Relaxed structures: Fm-3m SrCl2(111) on Pmna PdP2O6(210)

6 cells of SrCl2(111) on 2 of PdP2O6(210), with [1-21] along [001]; the film is strained by +4.2% and −2.7% in the plane and −0.5% along its normal. The learned potential PET-MAD placed the film on the substrate, for up to three pairs of terminations. DFT then relaxed up to 6 Å on each side of the interface, with the rest of the substrate held and the rest of the film rigid, and the same atoms of each slab alone.

The interface (60 Cl, 120 O, 40 P, 20 Pd and 30 Sr atoms), relaxed in r2SCAN+rVV10:
270
Lattice="8.2961 0 0 0 15.3867 0 0 0 50.4" pbc="T T F"
O 3.645 0.174 6.612
O 7.793 0.174 6.612
O 2.579 7.865 6.615
O 6.727 7.865 6.615
O 1.21 1.699 7.787
O 5.358 1.699 7.787
O 0.873 9.397 7.792
O 5.021 9.397 7.792
P 0.17 0.472 7.866
P 4.318 0.472 7.866
P 1.909 8.164 7.871
P 6.057 8.164 7.871
O 2.873 3.456 8.385
O 7.022 3.456 8.385
O 3.355 11.147 8.402
O 7.503 11.147 8.402
Pd 1.98 5.273 8.463
Pd 6.128 5.273 8.463
Pd 0.106 12.961 8.471
Pd 4.254 12.961 8.471
O 1.133 7.055 8.595
O 5.281 7.055 8.595
O 0.948 14.748 8.586
O 5.096 14.748 8.586
P 2.225 2.192 8.902
P 6.373 2.192 8.902
P 4.006 9.881 8.909
P 8.154 9.881 8.909
O 3.31 1.06 9.009
O 7.458 1.06 9.009
O 2.922 8.748 9.011
O 7.07 8.748 9.011
O 1.461 2.266 10.201
O 5.609 2.266 10.201
O 2.866 5.66 10.244
O 7.014 5.66 10.244
O 0.624 9.95 10.208
O 4.771 9.95 10.208
O 3.357 13.361 10.241
O 7.505 13.361 10.241
P 2.071 5.676 11.519
P 6.219 5.676 11.519
O 1.04 6.885 11.513
O 5.188 6.885 11.513
P 0.002 13.37 11.519
P 4.149 13.37 11.519
O 1.033 14.577 11.514
O 5.181 14.577 11.514
O 1.304 4.465 11.948
O 5.452 4.465 11.948
O 0.77 12.159 11.941
O 4.918 12.159 11.941
Pd 2.12 2.647 12.043
Pd 6.269 2.647 12.043
Pd 4.107 10.338 12.045
Pd 8.255 10.338 12.045
O 2.841 0.791 12.225
O 6.989 0.791 12.225
O 3.381 8.484 12.225
O 7.529 8.484 12.225
O 3.111 6.07 12.661
O 7.259 6.07 12.661
P 0 7.276 12.656
P 4.148 7.276 12.656
O 3.111 13.763 12.661
O 7.259 13.763 12.661
P 2.074 14.969 12.656
P 6.222 14.969 12.656
O 2.841 3.107 13.87
O 6.989 3.107 13.87
O 0.767 7.267 13.938
O 4.915 7.267 13.938
O 3.381 10.8 13.87
O 7.529 10.8 13.87
O 1.307 14.96 13.938
O 5.455 14.96 13.938
O 1.037 4.303 15.147
O 5.185 4.303 15.147
O 1.037 11.997 15.147
O 5.185 11.997 15.147
P 2.074 3.097 15.153
P 6.222 3.097 15.153
P 0 10.791 15.153
P 4.148 10.791 15.153
O 1.307 1.889 15.584
O 5.455 1.889 15.584
O 0.767 9.583 15.584
O 4.915 9.583 15.584
Pd 2.074 0.05 15.72
Pd 6.222 0.05 15.72
Pd 0 7.743 15.72
Pd 4.148 7.743 15.72
O 3.381 5.903 15.857
O 7.529 5.903 15.857
O 2.841 13.596 15.857
O 6.989 13.596 15.857
O 3.111 3.489 16.294
O 7.259 3.489 16.294
P 0 4.695 16.288
P 4.148 4.695 16.288
O 3.111 11.182 16.294
O 7.259 11.182 16.294
P 2.074 12.389 16.288
P 6.222 12.389 16.288
O 2.841 0.526 17.503
O 6.989 0.526 17.503
O 3.381 8.219 17.503
O 7.529 8.219 17.503
O 0.767 4.686 17.57
O 4.915 4.686 17.57
O 1.307 12.379 17.57
O 5.455 12.379 17.57
P 2.074 0.516 18.785
P 6.222 0.516 18.785
O 1.037 1.723 18.779
O 5.185 1.723 18.779
P 0 8.21 18.785
P 4.148 8.21 18.785
O 1.037 9.416 18.779
O 5.185 9.416 18.779
O 0.767 6.999 19.222
O 4.921 7 19.215
O 1.306 14.691 19.217
O 5.458 14.69 19.222
Pd 0.019 5.147 19.361
Pd 4.176 5.151 19.362
Pd 2.06 12.844 19.356
Pd 6.224 12.847 19.355
O 3.39 3.321 19.505
O 7.518 3.321 19.456
O 2.842 11.012 19.489
O 7.004 11.014 19.459
O 3.111 0.902 19.937
O 7.261 0.905 19.933
P 4.156 2.107 19.933
P 8.289 2.124 19.926
O 3.111 8.596 19.935
O 7.257 8.596 19.932
P 2.069 9.805 19.927
P 6.231 9.815 19.922
O 4.94 2.094 21.209
O 0.731 2.165 21.226
O 7.618 5.548 21.192
O 3.472 5.585 21.172
O 1.284 9.803 21.2
O 5.493 9.846 21.225
O 2.793 13.28 21.154
O 6.978 13.277 21.165
P 4.257 5.595 22.445
O 1.156 6.786 22.389
O 5.318 6.778 22.396
P 2.021 13.288 22.436
P 6.202 13.314 22.443
O 0.978 14.487 22.406
O 5.141 14.495 22.38
P 0.106 5.6 22.465
O 4.972 4.365 22.929
O 1.297 12.066 22.921
O 5.462 12.108 22.947
Pd 4.104 2.546 22.989
O 0.835 4.399 22.995
O 2.954 8.411 22.985
O 7.082 8.451 23.046
Pd 2.174 10.246 22.96
Pd 6.28 10.281 23.044
O 3.339 0.708 23.069
O 7.491 0.751 23.064
Pd 0.003 2.57 23.087
P 2.189 7.242 23.533
P 6.324 7.252 23.549
P 4.115 14.897 23.547
O 3.237 6.029 23.586
O 7.382 6.051 23.608
O 3.061 13.697 23.567
O 7.215 13.745 23.605
P 8.271 14.955 23.568
O 1.515 7.285 24.849
O 5.636 7.304 24.855
Cl 3.24 10.64 24.908
O 4.795 14.89 24.859
O 0.675 15.018 24.867
Cl 3.07 3.004 24.956
Cl 6.974 10.733 25.221
Cl 7.699 2.908 25.305
Sr 1.697 0.79 26.735
Sr 5.348 13.392 26.705
Sr 1.197 5.86 26.774
Sr 1.29 11.247 26.898
Sr 5.037 3.637 26.955
Sr 5.765 8.399 26.973
Cl 2.712 13.627 27.403
Cl 3.826 6.339 27.593
Cl 4.671 0.897 27.704
Cl 6.917 5.625 27.672
Cl 0.298 8.628 27.684
Cl 7.935 13.533 27.663
Cl 4.369 10.786 27.838
Cl 2.062 3.386 27.977
Cl 1.253 0.72 29.694
Cl 5.484 3.403 29.82
Cl 1.319 11.107 29.801
Cl 5.423 13.606 29.833
Cl 1.297 6.002 29.882
Cl 5.526 8.431 29.881
Sr 4.103 0.813 30.772
Sr 8.251 3.378 30.772
Sr 4.103 5.942 30.772
Sr 8.251 8.507 30.772
Sr 4.103 11.071 30.772
Sr 8.251 13.636 30.772
Cl 6.896 0.813 31.772
Cl 2.748 3.377 31.772
Cl 6.896 5.942 31.772
Cl 2.748 8.506 31.772
Cl 6.896 11.071 31.772
Cl 2.748 13.635 31.772
Cl 4.074 0.813 33.774
Cl 8.222 3.377 33.774
Cl 4.074 5.942 33.774
Cl 8.222 8.506 33.774
Cl 4.074 11.071 33.774
Cl 8.222 13.635 33.774
Sr 6.868 0.813 34.773
Sr 2.72 3.378 34.773
Sr 6.868 5.942 34.773
Sr 2.72 8.507 34.773
Sr 6.868 11.071 34.773
Sr 2.72 13.636 34.773
Cl 1.365 0.813 35.773
Cl 5.513 3.377 35.773
Cl 1.365 5.942 35.773
Cl 5.513 8.506 35.773
Cl 1.365 11.071 35.773
Cl 5.513 13.635 35.773
Cl 6.839 0.813 37.775
Cl 2.691 3.377 37.775
Cl 6.839 5.942 37.775
Cl 2.691 8.506 37.775
Cl 6.839 11.071 37.775
Cl 2.691 13.635 37.775
Sr 1.338 0.813 38.774
Sr 5.486 3.378 38.774
Sr 1.338 5.942 38.774
Sr 5.486 8.507 38.774
Sr 1.338 11.071 38.774
Sr 5.486 13.636 38.774
Cl 4.117 0.812 39.766
Cl 8.265 3.376 39.766
Cl 4.117 5.94 39.766
Cl 8.265 8.505 39.766
Cl 4.117 11.069 39.766
Cl 8.265 13.634 39.766
Cl 1.204 0.815 41.758
Cl 5.352 3.38 41.758
Cl 1.204 5.944 41.758
Cl 5.352 8.508 41.758
Cl 1.204 11.073 41.758
Cl 5.352 13.637 41.758
Sr 3.994 0.81 42.744
Sr 8.142 3.375 42.744
Sr 3.994 5.939 42.744
Sr 8.142 8.504 42.744
Sr 3.994 11.068 42.744
Sr 8.142 13.633 42.744
Cl 6.751 0.816 43.834
Cl 2.603 3.38 43.834
Cl 6.751 5.944 43.834
Cl 2.603 8.509 43.834
Cl 6.751 11.073 43.834
Cl 2.603 13.638 43.834

The strained slab of Fm-3m SrCl2(111) alone (60 Cl and 30 Sr atoms), relaxed in r2SCAN+rVV10:
90
Lattice="8.2961 0 0 0 15.3867 0 0 0 32" pbc="T T F"
Cl 7.023 0.778 6.947
Cl 2.871 3.337 6.949
Cl 7.021 5.911 6.942
Cl 2.869 8.471 6.944
Cl 7.019 11.044 6.938
Cl 2.873 13.602 6.947
Sr 1.477 0.778 8.036
Sr 5.622 3.34 8.034
Sr 1.472 5.908 8.037
Sr 5.622 8.468 8.036
Sr 1.473 11.039 8.032
Sr 5.626 13.596 8.034
Cl 4.274 0.776 9.022
Cl 0.122 3.346 9.021
Cl 4.269 5.901 9.019
Cl 0.114 8.474 9.019
Cl 4.27 11.032 9.022
Cl 0.126 13.601 9.023
Cl 1.368 0.781 11.011
Cl 5.517 3.339 11.011
Cl 1.366 5.908 11.011
Cl 5.512 8.467 11.01
Cl 1.368 11.035 11.008
Cl 5.514 13.596 11.009
Sr 4.144 0.776 12
Sr 8.292 3.341 12
Sr 4.144 5.905 12
Sr 8.292 8.47 12
Sr 4.144 11.034 12
Sr 8.292 13.599 12
Cl 6.937 0.776 12.999
Cl 2.789 3.34 12.999
Cl 6.937 5.905 12.999
Cl 2.789 8.469 12.999
Cl 6.937 11.034 12.999
Cl 2.789 13.598 12.999
Cl 4.114 0.776 15.001
Cl 8.262 3.341 15.001
Cl 4.114 5.905 15.001
Cl 8.262 8.469 15.001
Cl 4.114 11.034 15.001
Cl 8.262 13.598 15.001
Sr 6.909 0.776 16
Sr 2.761 3.341 16
Sr 6.909 5.905 16
Sr 2.761 8.47 16
Sr 6.909 11.034 16
Sr 2.761 13.599 16
Cl 1.406 0.776 17
Cl 5.554 3.34 17
Cl 1.406 5.905 17
Cl 5.554 8.469 17
Cl 1.406 11.034 17
Cl 5.554 13.598 17
Cl 6.88 0.776 19.002
Cl 2.732 3.341 19.002
Cl 6.88 5.905 19.002
Cl 2.732 8.469 19.002
Cl 6.88 11.034 19.002
Cl 2.732 13.598 19.002
Sr 1.378 0.776 20.001
Sr 5.526 3.341 20.001
Sr 1.378 5.905 20.001
Sr 5.526 8.47 20.001
Sr 1.378 11.034 20.001
Sr 5.526 13.599 20.001
Cl 4.157 0.775 20.993
Cl 0.009 3.339 20.993
Cl 4.157 5.904 20.993
Cl 0.009 8.468 20.993
Cl 4.157 11.032 20.993
Cl 0.009 13.597 20.993
Cl 1.245 0.778 22.985
Cl 5.393 3.343 22.985
Cl 1.245 5.907 22.985
Cl 5.393 8.472 22.985
Cl 1.245 11.036 22.985
Cl 5.393 13.6 22.985
Sr 4.034 0.774 23.971
Sr 8.182 3.338 23.971
Sr 4.034 5.902 23.971
Sr 8.182 8.467 23.971
Sr 4.034 11.031 23.971
Sr 8.182 13.596 23.971
Cl 6.791 0.779 25.062
Cl 2.643 3.343 25.062
Cl 6.791 5.908 25.062
Cl 2.643 8.472 25.062
Cl 6.791 11.037 25.062
Cl 2.643 13.601 25.062
